Relaxed structures: amorphous Zn72Ga28 oxide

A learned potential made each cell by melting and quenching, and DFT then relaxed it at 0 K.

A cell of the glass, with its volume free (Ga14O56Zn35), relaxed in r2SCAN+rVV10:
105
Lattice="10.7392 0 0 0 10.7392 0 0 0 10.7392" pbc="T T T"
Zn 5.728 6.859 0.045
O 7.388 1.526 0.081
Ga 2.967 7.397 0.084
Zn 1.283 2.669 0.248
Ga 6.271 3.108 0.259
O 4.027 5.746 0.254
O 4.42 2.476 0.365
O 4.432 8.528 0.376
Zn 9.711 1.169 0.532
O 10.244 5.965 0.483
Zn 10.059 8.304 0.523
Ga 9.211 4.35 0.584
O 8.104 9.105 0.738
O 1.096 1.01 1.248
O 1.808 4.112 1.41
Zn 7.406 0.143 1.512
Ga 0.89 5.672 1.732
O 6.223 6.571 1.842
O 2.195 7.007 1.757
O 5.868 3.714 2.024
Zn 4.566 5.36 2.135
Zn 4.513 9.386 2.109
Zn 7.637 8.01 2.237
O 5.668 0.258 2.328
O 9.06 0.915 2.285
Zn 4.767 2.004 2.265
O 8.945 4.119 2.343
O 10.535 8.546 2.375
O 2.667 9.904 2.416
Zn 7.248 5.003 2.763
Ga 1.59 8.479 2.761
Ga 1.746 0.748 3.009
Zn 2.12 3.46 3.313
Zn 9.718 10.115 3.251
Zn 9.424 2.564 3.404
O 3.312 1.783 3.528
O 8.215 6.692 3.494
O 3.314 4.997 3.642
O 0.565 5.811 3.563
O 7.917 9.467 3.734
O 0.649 2.316 3.823
O 5.144 8.615 3.877
Zn 6.223 10.349 4.112
O 0.684 10.477 4.246
Ga 9.756 6.443 4.399
O 6.215 5.333 4.537
Zn 6.475 7.269 4.468
O 2.096 7.933 4.518
Ga 2.13 6.046 4.699
O 8.058 2.63 4.767
Zn 4.546 4.756 5.188
Zn 3.937 8.302 5.342
Zn 4.176 1.452 5.371
Zn 7.593 4.318 5.484
O 9.384 5.055 5.546
O 9.988 7.85 5.546
Zn 0.731 9.01 5.532
Zn 0.429 1.321 5.594
Zn 8.521 9.085 5.611
O 5.985 0.63 5.718
Zn 7.958 1.34 6.107
O 1.594 4.986 6.144
O 3.708 6.449 6.051
O 9.465 0.066 6.186
O 4.148 3.195 6.194
O 6.838 8.225 6.232
O 2.434 1.088 6.371
Ga 10.617 4.572 6.779
O 4.06 9.369 6.93
O 0.353 2.752 7.037
Zn 5.994 9.934 7.086
O 6.772 4.917 7.305
Zn 2.385 2.97 7.374
O 1.007 9.429 7.427
Zn 6.614 6.803 7.459
Ga 2.63 10.409 7.485
Ga 2.679 6.079 7.611
Zn 5.08 3.884 7.716
O 8.26 2.155 7.998
O 0.853 6.392 8.117
Zn 9.724 10.182 8.05
O 9.48 4.653 8.32
O 7.732 10.202 8.308
O 3.441 4.629 8.39
Ga 7.762 3.918 8.579
Zn 10.22 2.201 8.663
Ga 1.068 8.125 8.75
O 5.345 0.234 8.842
O 3.011 7.544 8.883
Ga 6.995 1.093 9.028
O 6.061 2.938 9.05
O 6.204 7.661 9.12
Zn 9.938 6.233 9.203
O 9.682 8.155 9.229
Zn 4.512 9.095 9.185
O 2.855 10.421 9.313
O 2.321 2.499 9.357
O 10.42 0.41 9.588
Zn 7.747 8.762 9.596
Zn 3.913 1.3 9.669
Zn 3.375 4.058 10.285
O 7.587 4.489 10.411
O 10.13 2.974 10.516
O 1.246 8.51 10.564
Zn 1.389 10.499 10.556

A cell of the glass, with its volume free (Ga12O51Zn33), relaxed in r2SCAN+rVV10:
96
Lattice="10.6893 0 0 0 10.6893 0 0 0 10.6893" pbc="T T T"
Ga 7.029 3.713 0.232
O 8.648 8.003 0.161
O 2.058 9.462 0.25
O 8.331 5.033 0.275
Zn 4.969 6.11 0.38
Zn 4.208 2.664 0.636
Ga 10.043 4.446 0.663
O 0.503 5.869 0.926
Zn 3.601 8.619 0.907
O 3.249 6.64 1.026
Zn 9.354 9.54 1.042
O 10.43 0.523 1.101
O 7.749 0.058 1.282
Zn 7.956 6.63 1.394
O 5.98 3.113 1.636
O 2.937 3.616 1.595
Zn 1.319 10.278 1.789
O 6.098 6.533 1.882
Zn 9.046 1.487 2.093
O 9.688 3.297 2.061
Zn 2.272 5.314 2.061
O 4.637 9.19 2.371
O 10.655 8.935 2.529
Zn 0.117 7.019 2.686
O 2.395 0.705 2.957
Zn 7.099 10.289 3.032
O 8.978 6.27 3.055
Ga 5.446 7.708 3.127
Zn 2.872 2.902 3.307
Zn 4.209 0.014 3.421
Ga 5.983 2.791 3.451
Zn 9.206 4.311 3.578
O 1.346 5.834 3.638
O 5.876 0.935 3.7
O 8.746 0.596 3.828
O 7.014 8.52 3.764
Zn 9.962 9.866 4.126
O 4.446 3.151 4.423
O 7.527 3.236 4.399
Ga 8.257 7.314 4.46
O 4.374 7.264 4.559
Ga 1.815 0.839 4.727
O 1.502 2.663 4.657
Zn 2.617 6.618 4.785
O 9.544 8.332 5.196
O 3.482 0.226 5.347
Zn 7.815 1.403 5.317
O 9.819 4.53 5.386
O 7.202 6.287 5.5
Ga 0.868 4.078 5.643
O 0.534 10.615 5.639
Zn 7.836 4.547 5.829
Zn 4.546 1.873 5.901
Zn 5.519 6.974 6.096
O 2.26 5.187 6.239
O 1.909 7.862 6.245
Zn 3.19 9.318 6.318
Zn 0.137 8.662 6.508
O 6.217 1.26 6.688
O 8.797 1.162 7.007
Zn 0.034 1.307 7.006
O 4.971 8.653 7.123
O 0.576 3.167 7.327
Zn 3.76 4.342 7.422
O 5.123 5.592 7.366
Zn 6.12 10.186 7.361
O 3.581 2.443 7.53
Ga 1.654 6.4 7.599
O 7.795 4.125 7.739
Zn 7.431 2.16 8.043
Zn 9.701 4.292 8.097
O 10.614 6 8.18
O 10.243 8.786 8.324
O 3.127 10.172 8.307
Zn 9.078 10.383 8.424
Ga 6.58 5.413 8.462
O 7.479 6.972 8.582
Ga 3.982 8.518 8.745
O 0.165 0.526 8.787
Ga 3.528 1.194 8.921
Ga 1.547 3.454 8.928
O 2.454 5.028 8.918
O 2.343 7.636 8.867
Zn 9.351 7.211 9.043
O 7.221 10.109 8.957
Zn 1.203 9.562 9.23
O 2.24 2.085 9.93
O 7.609 2.28 9.944
O 10.562 3.488 9.854
Zn 6.957 8.364 9.851
O 5.728 4.71 9.986
O 4.829 1.234 10.231
O 5.04 8.114 10.162
Zn 1.885 6.403 10.338
Zn 0.312 1.574 10.373
Zn 6.66 0.652 10.521

A cell of the glass, with its volume free (Ga12O51Zn33), relaxed in r2SCAN+rVV10:
96
Lattice="10.6492 0 0 0 10.6492 0 0 0 10.6492" pbc="T T T"
O 0.475 5.43 0.06
O 1.337 2.558 0.408
Ga 2.723 3.853 0.462
Zn 6.319 5.672 0.698
O 8.256 5.712 0.903
Zn 6.929 8.891 0.899
Zn 5.465 2.664 1
O 2.743 10.484 1.121
Zn 9.912 9.214 1.227
Ga 8.377 1.554 1.296
O 9.255 3.212 1.476
O 3.472 7.448 1.613
Zn 0.957 6.086 1.843
Zn 0.26 2.2 1.938
O 5.318 4.483 1.875
O 6.143 7.394 1.87
O 0.641 8.036 1.898
Ga 2.253 8.803 1.862
O 9.792 0.544 2.025
O 2.529 4.697 2.143
O 6.809 1.864 2.174
O 8.305 9.004 2.318
Ga 8.808 4.739 2.382
Ga 3.76 0.355 2.683
Zn 4.148 5.851 2.667
O 3.87 2.139 2.786
O 5.413 10.176 2.846
Zn 7.569 7.301 3.141
Zn 4.835 8.361 3.141
O 10.34 5.382 3.173
Zn 6.211 3.656 3.405
Ga 2.725 3.368 3.511
O 2.879 9.569 3.501
O 1.035 2.662 3.628
O 7.517 5.114 3.623
Zn 9.155 10.184 3.7
Zn 6.426 0.803 3.911
O 4.538 6.871 4.322
Zn 10.388 3.909 4.566
Zn 10.237 6.829 4.697
O 1.402 7.201 4.7
O 6.164 2.464 4.822
O 8.39 7.48 4.856
Zn 1.702 9.049 4.919
O 0.048 10.131 4.875
Zn 0.647 1.329 5.047
O 3.068 4.301 5.009
O 9.534 2.274 5.073
O 7.798 10.635 5.162
Zn 2.812 6.17 5.358
Zn 7.839 5.588 5.54
O 9.724 5.219 5.815
O 2.231 1.578 6.114
Zn 5.305 6.869 6.149
Zn 7.781 8.874 6.11
Ga 8.413 1.454 6.24
Zn 5.858 3.408 6.415
Zn 2.624 3.414 6.693
O 6.384 5.301 6.677
O 1.944 9.492 6.855
Zn 10.646 10.016 6.891
O 3.618 6.44 7.129
O 6.248 8.269 7.135
Ga 2.785 0.415 7.429
O 7.213 2.228 7.4
O 9.196 8.872 7.494
O 9.667 0.926 7.616
O 4.326 3.499 7.617
Zn 10.069 4.949 7.602
O 1.112 3.91 7.856
Zn 2.592 7.928 7.894
O 4.508 0.464 8.058
O 0.889 6.945 8.106
Zn 4.683 5.224 8.402
Zn 0.249 2.251 8.502
Zn 5.29 9.398 8.578
Zn 7.097 7.273 8.668
O 8.889 6.333 8.84
Ga 10.077 7.795 8.772
O 1.662 0.891 8.865
Zn 4.941 2.162 8.86
Ga 7.795 2.6 9.107
O 9.339 3.649 9.058
Zn 1.6 5.426 9.06
Zn 8.657 10.207 9.097
O 3.668 8.618 9.313
O 5.719 6.321 9.648
O 6.976 9.139 9.682
O 6.284 3.209 9.917
O 3.261 5.218 9.995
O 10.053 9.132 10.006
O 8.287 1.148 10.159
Ga 9.391 5.104 10.255
Zn 4.039 7.134 10.421
Ga 2.399 1.104 10.499
O 3.836 2.331 10.583

A cell of the glass, with its volume free (Ga12O51Zn33), relaxed in r2SCAN+rVV10:
96
Lattice="10.5341 0 0 0 10.5341 0 0 0 10.5341" pbc="T T T"
O 3.732 -0.001 0.049
Ga 5.219 3.367 0.077
Zn 4.44 6.774 0.118
O 6.838 10.456 0.14
Zn 7.969 5.266 0.227
O 2.587 7.491 0.243
Zn 1.971 9.377 0.21
O 9.949 5.011 0.25
Zn 10.037 7.122 0.379
O 8.096 7.583 0.602
O 1.243 0.661 0.767
O 2.317 3.739 0.846
O 4.807 4.939 0.947
Zn 2.855 1.846 1.01
Ga 5.302 0.144 1.056
O 4.993 2.028 1.37
Zn 0.395 3.97 1.604
O 5.618 8.101 1.557
Zn 1.916 7.326 2.04
O 7.525 5.415 2.074
Ga 3.243 4.726 2.24
O 0.049 6.986 2.286
Ga 7.145 7.258 2.282
Ga 1.041 0.549 2.636
O 2.187 9.26 2.732
O 0.194 2.326 2.821
Zn 5.958 4.773 2.819
O 3.503 6.498 2.782
O 5.367 0.003 2.901
Zn 4.355 8.731 2.89
O 2.754 1.488 3.027
O 1.586 4.591 3.205
Ga 4.631 1.791 3.279
O 4.47 3.756 3.422
Zn 9.842 8.379 3.365
O 7.911 8.512 3.433
O 10.244 10.232 3.606
Zn 7.343 10.381 3.672
O 7.656 1.736 4
Zn 0.299 5.801 3.976
Zn 9.299 2.692 4.141
Zn 1.683 2.884 4.123
O 6.278 6.372 4.155
O 9.424 4.596 4.459
Zn 4.293 6.53 4.634
Ga 2.121 8.699 4.576
O 3.934 8.453 4.763
Zn 7.936 5.57 4.93
O 0.655 7.566 4.891
O 4.966 1.76 5.107
Zn 6.815 8.047 5.308
Zn 10.284 0.018 5.474
Zn 4.241 3.588 5.609
O 6.928 9.938 5.613
Zn 6.786 1.536 5.693
O 1.924 10.221 5.651
O 2.554 2.518 5.797
Zn 3.573 0.693 5.872
O 10.226 1.878 5.92
O 3.509 5.359 5.886
O 8.336 7 6.18
Zn 10.201 7.344 6.654
O 5.56 7.22 6.87
O 5.659 4.177 7.043
Zn 1.205 2.501 7.073
O 10.273 9.388 7.063
Zn 9.039 1.974 7.408
Ga 4.569 5.687 7.364
Ga 1.528 9.681 7.438
O 4.594 0.005 7.535
Zn 6.647 10.174 7.502
O 7.109 1.577 7.612
O 8.78 3.855 7.699
O 2.574 8.287 7.792
Zn 4.454 8.528 7.806
Zn 7.335 7.054 7.864
Ga 7.046 3.989 8.225
O 0.265 6.363 8.169
O 1.916 0.716 8.375
O 7.696 8.907 8.55
O 0.963 3.25 8.809
Zn 10.106 4.713 8.785
Ga 3.728 0.86 8.91
O 3.549 5.665 8.91
Zn 9.503 9.518 8.935
Zn 1.853 6.962 9.018
O 9.39 0.97 9.121
O 7.076 5.654 9.11
O 4.013 2.629 9.365
Zn 2.594 4.097 9.423
O 5.258 8.082 9.495
Zn 7.604 1.384 9.7
Zn 0.553 1.558 9.75
O 6.935 3.171 9.989
O 0.269 8.677 10.022
Ga 6.828 8.597 10.246
